Relaxed crystal structures

LiVS2 (P63/mmc), relaxed in r2SCAN+rVV10:
{"group": "P6_3/mmc", "cell": {"a": 3.286, "c": 12.567}, "sites": [["Li", "2a", 0, 0, 0], ["V", "2b", 0, 0, 0.25], ["S", "4f", "1/3", "2/3", 0.1334]]}

Li2NbVS4 (Pmma), relaxed in r2SCAN+rVV10:
{"group": "Pmma", "cell": {"a": 12.708, "b": 3.328, "c": 5.758}, "sites": [["Li", "2a", 0, 0, 0], ["Li", "2d", 0, 0.5, 0.5], ["V", "2e", 0.25, 0, -0.0029], ["Nb", "2f", 0.25, 0.5, 0.5028], ["S", "4i", 0.1293, 0, 0.3268], ["S", "4j", 0.1312, 0.5, 0.8417]]}

LiVS2 (P31m), relaxed in r2SCAN+rVV10:
{"group": "P31m", "cell": {"a": 5.968, "c": 6.044}, "sites": [["Li", "3c", 0.3412, 0, 0], ["V", "3c", 0.3197, 0, 0.5], ["S", "1a", 0, 0, 0.7413], ["S", "2b", "1/3", "2/3", 0.7271], ["S", "3c", 0.6654, 0, 0.2682]]}

LiVS2 (P31m), no spin, relaxed in r2SCAN+rVV10:
{"group": "P31m", "cell": {"a": 5.79, "c": 6.106}, "sites": [["Li", "3c", 0.3507, 0, 0], ["V", "3c", 0.2776, 0, 0.5079], ["S", "1a", 0, 0, 0.7702], ["S", "2b", "1/3", "2/3", 0.7231], ["S", "3c", 0.6621, 0, 0.2758]]}

MgV2S4 (Pnnm), relaxed in r2SCAN+rVV10:
{"group": "Pnnm", "cell": {"a": 12.603, "b": 5.637, "c": 3.313}, "sites": [["Mg", "2a", 0, 0, 0], ["V", "4g", 0.2521, -0.0066, 0], ["S", "4g", 0.1342, 0.3292, 0], ["S", "4g", 0.3669, 0.3285, 0]]}

LiVWS4 (Pmma), relaxed in r2SCAN+rVV10:
{"group": "Pmma", "cell": {"a": 12.922, "b": 3.196, "c": 5.53}, "sites": [["Li", "2a", 0, 0, 0], ["V", "2e", 0.25, 0, 0.0173], ["W", "2f", 0.25, 0.5, 0.5091], ["S", "4i", 0.1316, 0, 0.3426], ["S", "4j", 0.135, 0.5, 0.8506]]}

LiVS2 (R-3m), relaxed in r2SCAN+rVV10:
{"group": "R-3m", "cell": {"a": 3.459, "c": 18.131}, "sites": [["V", "3a", 0, 0, 0], ["Li", "3b", 0, 0, 0.5], ["S", "6c", 0, 0, 0.2559]]}

LiVS2 (P63mc), relaxed in r2SCAN+rVV10:
{"group": "P6_3mc", "cell": {"a": 3.448, "c": 12.114}, "sites": [["V", "2b", "1/3", "2/3", 0], ["Li", "2b", "1/3", "2/3", 0.7487], ["S", "2a", 0, 0, 0.1162], ["S", "2b", "1/3", "2/3", 0.3839]]}

NaVS2 (R-3m), relaxed in r2SCAN+rVV10:
{"group": "R-3m", "cell": {"a": 3.563, "c": 19.464}, "sites": [["V", "3a", 0, 0, 0], ["Na", "3b", 0, 0, 0.5], ["S", "6c", 0, 0, 0.2641]]}

LiVS2 (C2/m), relaxed in r2SCAN+rVV10:
{"group": "C2/m", "cell": {"a": 13.388, "b": 3.525, "c": 5.844, "beta": 115.51}, "sites": [["Li", "2a", 0, 0, 0], ["Li", "2d", 0, 0.5, 0.5], ["V", "4i", 0.2484, 0, 0.2262], ["S", "4i", 0.13, 0, 0.7923], ["S", "4i", 0.3603, 0, 0.6956]]}
